Relaxed surfaces of CuYO2 (R-3m)

Miller indices refer to the conventional cell with roughly a = 3.5 Å, c = 17.1 Å. A slab's termination, or an adsorbate's site, needn't be the most stable one. Unless it was free, the lattice is the bulk crystal's, which may come from another functional.

A (01-12) slab (5 Cu, 10 O and 5 Y atoms), relaxed in r2SCAN+rVV10:
20
Lattice="3.5277 0 0 0 6.0473 0 0 0 28.0327" pbc="T T F"
O 0 2.34 7.85
Y 1.764 1.203 8.412
Cu 0 4.043 8.413
O 0 5.793 8.863
O 1.764 1.249 10.605
Y 0 5.936 11.134
Cu 1.764 2.957 11.193
O 1.764 4.665 11.768
O 0 0.224 13.402
Cu 0 1.932 14.016
Y 1.764 4.955 14.016
O 0 3.639 14.631
O 1.764 5.246 16.265
Cu 1.764 0.906 16.839
Y 0 3.974 16.898
O 1.764 2.614 17.428
O 0 4.118 19.169
Y 1.764 2.66 19.621
Cu 0 5.867 19.62
O 0 1.523 20.183

A (01-12) slab (7 Cu, 14 O and 7 Y atoms), relaxed in r2SCAN+rVV10 with the first 10 atoms held:
28
Lattice="3.5277 0 0 0 6.0473 0 0 0 33.7858" pbc="T T F"
Cu 0 1.932 14.016
Y 1.764 4.955 14.016
O 0 3.646 14.63
O 1.764 5.236 16.28
Cu 1.764 0.903 16.893
Y 0 3.926 16.893
O 1.764 2.617 17.506
O 0 4.207 19.156
Y 1.764 2.897 19.77
Cu 0 5.921 19.77
O 0 2.341 7.85
Y 1.764 1.204 8.411
Cu 0 4.044 8.413
O 0 5.793 8.863
O 1.764 1.249 10.604
Y 0 5.936 11.134
Cu 1.764 2.958 11.193
O 1.764 4.665 11.768
O 0 0.225 13.4
O 0 1.58 20.386
O 1.764 3.187 22.018
Cu 1.764 4.895 22.593
Y 0 1.916 22.652
O 1.764 0.556 23.182
O 0 2.059 24.923
Y 1.764 0.601 25.375
Cu 0 3.809 25.373
O 0 5.511 25.936
